Relaxed surfaces of MgV4O8 (Imm2)

Miller indices refer to the conventional cell with roughly a = 6.1 Å, b = 6.2 Å, c = 8.2 Å. A slab's termination, or an adsorbate's site, needn't be the most stable one. Unless it was free, the lattice is the bulk crystal's, which may come from another functional.

A (110) slab (2 Mg, 16 O and 8 V atoms), relaxed in r2SCAN:
26
Lattice="5.8105 0 0 0.4119 5.7959 0 0 0 21.1582" pbc="T T F"
O 1.474 2.949 7.322
O 4.807 2.931 7.319
O 1.285 0.022 7.531
O 4.59 0.049 7.498
V 0.199 1.515 7.582
V 6.077 4.346 7.604
Mg 3.14 2.923 8.362
O 5.808 1.328 9.402
O 0.389 4.488 9.432
V 1.45 0.069 9.536
V 4.789 5.777 9.536
O 2.953 1.382 9.606
O 3.27 4.49 9.582
O 1.563 0.087 11.552
V 2.98 1.494 11.622
V 3.272 4.364 11.622
O 4.663 5.787 11.576
O 4.457 2.866 11.727
O 1.826 3.032 11.756
Mg 0.013 0.01 12.796
O 3.038 1.655 13.627
V 1.625 2.844 13.576
V 4.607 2.978 13.555
O 3.188 4.156 13.66
O 5.915 1.674 13.836
O 0.298 4.144 13.839

A (110) slab with OH added as an adsorbate (1 H, 2 Mg, 17 O and 8 V atoms, net moment 1 μB), relaxed in r2SCAN with the first 13 atoms held:
28
Lattice="5.8105 0 0 0.4119 5.7959 0 0 0 21.1582" pbc="T T F"
O 1.474 2.949 6.072
O 4.807 2.931 6.069
O 4.59 0.049 6.248
O 1.285 0.022 6.281
V 0.199 1.515 6.332
V 6.077 4.346 6.354
Mg 3.14 2.923 7.112
O 5.808 1.328 8.152
O 0.389 4.488 8.182
V 1.45 0.069 8.286
O 3.27 4.49 8.332
V 4.789 5.777 8.286
O 2.953 1.382 8.356
O 1.58 0.092 10.295
O 4.54 2.89 10.315
O 4.661 5.773 10.293
V 3.022 1.519 10.402
V 3.234 4.37 10.38
O 1.877 3.014 10.648
Mg 0.421 5.794 11.492
V 4.691 2.944 12.07
O 3.26 1.616 12.293
O 3.329 4.129 12.365
O 0.191 1.663 12.49
O 6.028 4.116 12.458
V 1.692 2.842 12.617
O 1.941 2.988 14.361
H 2.584 3.569 14.78

A (110) slab (2 Mg, 16 O and 8 V atoms), relaxed in r2SCAN with the first 13 atoms held:
26
Lattice="5.8105 0 0 0.4119 5.7959 0 0 0 21.1582" pbc="T T F"
O 1.474 2.949 6.072
O 4.807 2.931 6.069
O 4.59 0.049 6.248
O 1.285 0.022 6.281
V 0.199 1.515 6.332
V 6.077 4.346 6.354
Mg 3.14 2.923 7.112
O 5.808 1.328 8.152
O 0.389 4.488 8.182
V 1.45 0.069 8.286
O 3.27 4.49 8.332
V 4.789 5.777 8.286
O 2.953 1.382 8.356
O 1.56 0.1 10.295
O 4.661 5.756 10.31
V 3.023 1.493 10.383
O 4.495 2.854 10.381
O 1.762 2.998 10.408
V 3.224 4.366 10.384
Mg 5.808 0.024 11.54
V 1.65 2.946 12.2
V 4.614 2.914 12.159
O 3.156 1.683 12.368
O 3.184 4.193 12.356
O 0.177 1.712 12.519
O 5.993 4.141 12.524

A (110) slab (2 Mg, 16 O and 8 V atoms), relaxed in HSE06+D4 with the first 13 atoms held:
26
Lattice="5.8105 0 0 0.4119 5.7959 0 0 0 21.1582" pbc="T T F"
O 1.474 2.949 6.072
O 4.807 2.931 6.069
O 4.59 0.049 6.248
O 1.285 0.022 6.281
V 0.199 1.515 6.332
V 6.077 4.346 6.354
Mg 3.14 2.923 7.112
O 5.808 1.328 8.152
O 0.389 4.488 8.182
V 1.45 0.069 8.286
O 3.27 4.49 8.332
V 4.789 5.777 8.286
O 2.953 1.382 8.356
O 1.528 0.092 10.273
O 4.66 5.754 10.327
V 3.03 1.442 10.367
O 4.499 2.886 10.439
V 3.22 4.426 10.373
O 1.772 3.006 10.452
Mg 0.013 0.051 11.578
V 4.588 2.938 12.151
V 1.605 2.96 12.164
O 3.076 1.71 12.304
O 3.112 4.162 12.361
O 0.191 1.739 12.537
O 6.015 4.158 12.522

A (001) slab (6 Mg, 48 O and 24 V atoms), relaxed in r2SCAN with the first 26 atoms held:
78
Lattice="8.5036 0 0 0.0363 8.4993 0 0 0 24.585" pbc="T T F"
O 5.434 1.174 11.24
O 7.339 3.075 11.24
O 1.201 5.424 11.24
O 3.106 7.325 11.24
O 0.886 0.897 11.352
V 7.428 1.064 11.42
V 5.345 3.185 11.42
O 3.384 3.353 11.352
O 5.156 5.147 11.352
V 3.195 5.314 11.42
V 1.112 7.435 11.42
O 7.654 7.602 11.352
Mg 4.252 0 12.296
Mg 0.018 4.25 12.296
O 7.581 0.938 13.211
V 1.101 1.076 13.189
V 3.169 3.174 13.189
O 5.192 3.311 13.211
O 3.348 5.188 13.211
V 5.371 5.326 13.189
V 7.439 7.423 13.189
O 0.959 7.561 13.211
O 3.074 1.174 13.345
O 1.196 3.076 13.345
O 7.344 5.423 13.345
O 5.466 7.326 13.345
O 1.246 1.24 7.298
O 3.024 3.009 7.298
O 5.516 5.49 7.298
O 7.294 7.259 7.298
O 5.119 0.855 7.404
O 7.654 3.394 7.404
O 0.886 5.105 7.404
O 3.42 7.644 7.404
V 3.133 1.121 7.612
V 1.137 3.128 7.612
V 7.403 5.371 7.612
V 5.407 7.378 7.612
Mg 0 0 8.196
Mg 4.27 4.25 8.196
V 5.369 1.124 9.237
V 7.405 3.126 9.237
V 1.135 5.374 9.237
V 3.171 7.375 9.237
O 3.313 0.934 9.319
O 0.957 3.316 9.319
O 7.582 5.183 9.319
O 5.227 7.566 9.319
O 7.356 1.161 9.363
O 5.417 3.089 9.363
O 3.123 5.41 9.363
O 1.184 7.339 9.363
O 1.149 1.159 15.233
O 3.121 3.091 15.233
O 5.419 5.408 15.233
O 7.391 7.34 15.233
O 5.197 0.926 15.274
O 7.577 3.324 15.274
O 0.963 5.176 15.274
O 3.343 7.573 15.274
V 3.153 1.131 15.355
V 1.117 3.118 15.355
V 7.423 5.381 15.355
V 5.387 7.368 15.355
Mg 0 0 16.397
Mg 4.27 4.25 16.397
V 5.379 1.119 16.982
V 7.394 3.131 16.982
V 1.146 5.369 16.982
V 3.161 7.38 16.982
O 3.382 0.856 17.188
O 0.888 3.394 17.188
O 7.652 5.106 17.188
O 5.158 7.643 17.188
O 7.267 1.242 17.295
O 5.506 3.007 17.295
O 3.034 5.492 17.295
O 1.273 7.257 17.295

A (110) slab (4 Mg, 32 O and 16 V atoms), relaxed in r2SCAN:
52
Lattice="5.8105 0 0 0.4119 5.7959 0 0 0 29.6575" pbc="T T F"
O 1.48 2.944 7.322
O 4.813 2.928 7.322
O 1.294 0.006 7.525
O 4.597 0.042 7.5
V 0.207 1.507 7.578
V 6.079 4.336 7.61
Mg 3.146 2.924 8.364
O 5.817 1.325 9.402
O 0.387 4.484 9.435
V 1.455 0.055 9.521
V 4.79 5.787 9.539
O 2.95 1.378 9.596
O 3.283 4.472 9.615
O 1.591 0.067 11.518
O 4.226 0.013 11.563
V 2.924 1.532 11.615
V 3.329 4.305 11.647
O 4.432 2.89 11.762
O 1.837 3.03 11.812
Mg 0.018 0.036 12.702
O 3.07 1.642 13.636
O 3.135 4.229 13.606
V 1.743 2.844 13.767
V 4.544 3.03 13.776
O 0.163 1.614 13.88
O 6.093 4.261 13.878
O 1.556 2.912 15.778
O 4.718 2.98 15.78
V 0.217 1.423 15.891
V 6.056 4.438 15.881
O 1.322 0.014 16.021
O 4.548 0.133 16.052
Mg 3.141 2.944 16.955
O 5.836 1.343 17.845
O 0.393 4.54 17.895
V 1.443 0.152 18.043
V 4.87 5.741 18.01
O 2.998 1.377 18.139
O 3.277 4.541 18.094
O 4.295 0.002 20.042
O 1.594 0.115 20.062
V 3.02 1.512 20.136
V 3.288 4.388 20.118
O 4.488 2.892 20.223
O 1.856 3.047 20.255
Mg 0.038 0.029 21.294
V 4.644 2.999 22.047
O 3.08 1.67 22.132
V 1.66 2.861 22.079
O 3.222 4.173 22.158
O 0.136 1.692 22.335
O 0.328 4.162 22.336
